Relaxed surfaces of CdCa4Bi9SbO30 (P312)

Miller indices refer to the conventional cell with roughly a = 5.5 Å, c = 24.5 Å. A slab's termination, or an adsorbate's site, needn't be the most stable one. Unless it was free, the lattice is the bulk crystal's, which may come from another functional.

A (0001) slab (36 Bi, 16 Ca, 4 Cd, 120 O and 4 Sb atoms), relaxed in r2SCAN+rVV10 with the first 94 atoms held:
180
Lattice="5.4958 0 0 0 9.519 0 0 0 64.0705" pbc="T T F"
Bi 2.748 1.586 19.773
Sb 0 3.173 19.773
Bi 0 6.346 19.773
Sb 2.748 7.932 19.773
O 0.943 1.779 20.869
O 3.818 3.053 20.869
O 0.735 4.686 20.869
O 3.691 6.539 20.869
O 1.07 7.813 20.869
O 3.483 9.446 20.869
Ca 0 0 22.188
Ca 2.748 4.759 22.188
O 1.972 0.005 23.533
O 4.505 1.705 23.533
O 1.767 3.049 23.533
O 4.719 4.765 23.533
O 1.758 6.464 23.533
O 4.515 7.809 23.533
Bi 2.748 1.586 24.687
Bi 0 3.173 24.67
Bi 0 6.346 24.687
Bi 2.748 7.932 24.67
O 0.984 1.713 25.825
O 3.739 3.05 25.825
O 0.772 4.755 25.825
O 3.732 6.473 25.825
O 0.991 7.81 25.825
O 3.52 9.515 25.825
Ca 0 0 27.166
Ca 2.748 4.759 27.166
O 1.982 0.001 28.5
O 4.504 1.716 28.5
O 1.757 3.043 28.5
O 4.73 4.76 28.5
O 1.757 6.475 28.5
O 4.505 7.802 28.5
Bi 2.748 1.586 29.649
Bi 0 3.173 29.648
Bi 0 6.346 29.649
Bi 2.748 7.932 29.648
O 3.547 0 30.782
O 0.974 1.688 30.782
O 3.723 3.072 30.782
O 0.799 4.759 30.782
O 3.722 6.448 30.782
O 0.975 7.831 30.782
Cd 0 0 32.035
Cd 2.748 4.759 32.035
O 1.949 0 33.289
O 4.522 1.688 33.289
O 1.773 3.072 33.289
O 4.697 4.759 33.289
O 1.774 6.448 33.289
O 4.521 7.831 33.289
Bi 2.748 1.586 34.421
Bi 0 3.173 34.423
Bi 0 6.346 34.421
Bi 2.748 7.932 34.423
O 3.514 0.001 35.571
O 0.991 1.716 35.571
O 3.738 3.043 35.571
O 0.766 4.76 35.571
O 3.739 6.475 35.571
O 0.99 7.802 35.571
Ca 0 0 36.904
Ca 2.748 4.759 36.904
O 4.511 1.713 38.245
O 1.756 3.05 38.245
O 4.724 4.755 38.245
O 1.764 6.473 38.245
O 4.504 7.81 38.245
O 1.976 9.515 38.245
Bi 2.748 1.586 39.383
Bi 0 3.173 39.401
Bi 0 6.346 39.383
Bi 2.748 7.932 39.401
O 3.524 0.005 40.537
O 0.99 1.705 40.537
O 3.729 3.049 40.537
O 0.776 4.765 40.537
O 3.738 6.464 40.537
O 0.981 7.809 40.537
Ca 0 0 41.883
Ca 2.748 4.759 41.883
O 4.553 1.779 43.201
O 1.678 3.053 43.201
O 4.76 4.686 43.201
O 1.805 6.539 43.201
O 4.426 7.813 43.201
O 2.012 9.446 43.201
Bi 2.748 1.586 44.298
Sb 0 3.173 44.298
Bi 0 6.346 44.298
Sb 2.748 7.932 44.298
Cd 0.023 0 8.436
O 2.127 0 8.63
O 4.443 1.801 8.654
O 1.683 2.927 8.685
O 1.684 6.593 8.685
O 4.442 7.718 8.654
O 4.737 4.759 8.756
Bi 2.73 1.628 9.873
Bi 0.007 3.212 9.859
Bi 0.007 6.307 9.857
Bi 2.73 7.891 9.874
O 3.594 0 10.912
O 0.91 7.916 10.949
O 0.911 1.602 10.95
O 3.748 3.03 11.044
O 3.749 6.488 11.044
O 0.808 4.76 11.065
Ca 5.472 0 12.402
Ca 2.765 4.759 12.361
O 4.506 1.716 13.72
O 1.748 3.038 13.702
O 4.719 4.756 13.721
O 1.755 6.485 13.702
O 4.499 7.807 13.72
O 1.992 9.515 13.7
Bi 2.744 1.587 14.855
Bi 5.494 3.174 14.869
Bi 5.494 6.345 14.852
Bi 2.744 7.932 14.871
O 3.518 0.005 16.009
O 0.985 1.702 16.005
O 3.726 3.052 16.007
O 0.784 4.765 16.002
O 3.734 6.462 16.006
O 0.976 7.812 16.005
Ca 5.492 0 17.356
Ca 2.749 4.76 17.356
O 4.553 1.779 18.676
O 1.678 3.052 18.675
O 4.761 4.686 18.675
O 1.805 6.54 18.675
O 4.426 7.813 18.676
O 2.011 9.446 18.677
O 0.943 1.78 45.395
O 3.818 3.054 45.394
O 0.737 4.686 45.394
O 3.69 6.538 45.394
O 1.07 7.812 45.396
O 3.483 9.446 45.396
Ca 5.495 0 46.715
Ca 2.752 4.759 46.714
O 1.964 0.005 48.068
O 4.509 1.702 48.064
O 1.772 3.053 48.066
O 4.725 4.764 48.061
O 1.763 6.461 48.065
O 4.518 7.812 48.064
Bi 2.75 1.585 49.218
Bi 0.004 3.172 49.2
Bi 0.004 6.347 49.215
Bi 2.75 7.933 49.202
O 3.525 9.515 50.35
O 0.993 1.726 50.369
O 3.745 3.047 50.351
O 0.756 4.756 50.371
O 3.738 6.475 50.35
O 1 7.797 50.368
Ca 5.479 0 51.709
Ca 2.772 4.759 51.669
O 1.94 0.001 53.006
O 4.495 1.729 53.027
O 4.496 7.79 53.026
O 1.838 3.157 53.121
O 1.836 6.362 53.12
O 4.65 4.76 53.159
Bi 2.741 1.548 54.214
Bi 0.018 3.132 54.196
Bi 0.018 6.388 54.198
Bi 2.741 7.971 54.212
O 3.507 -0.001 55.314
O 1.064 1.833 55.386
O 3.802 2.958 55.416
O 0.621 4.759 55.44
O 3.801 6.561 55.416
O 1.065 7.687 55.385
Cd 2.725 4.76 55.634
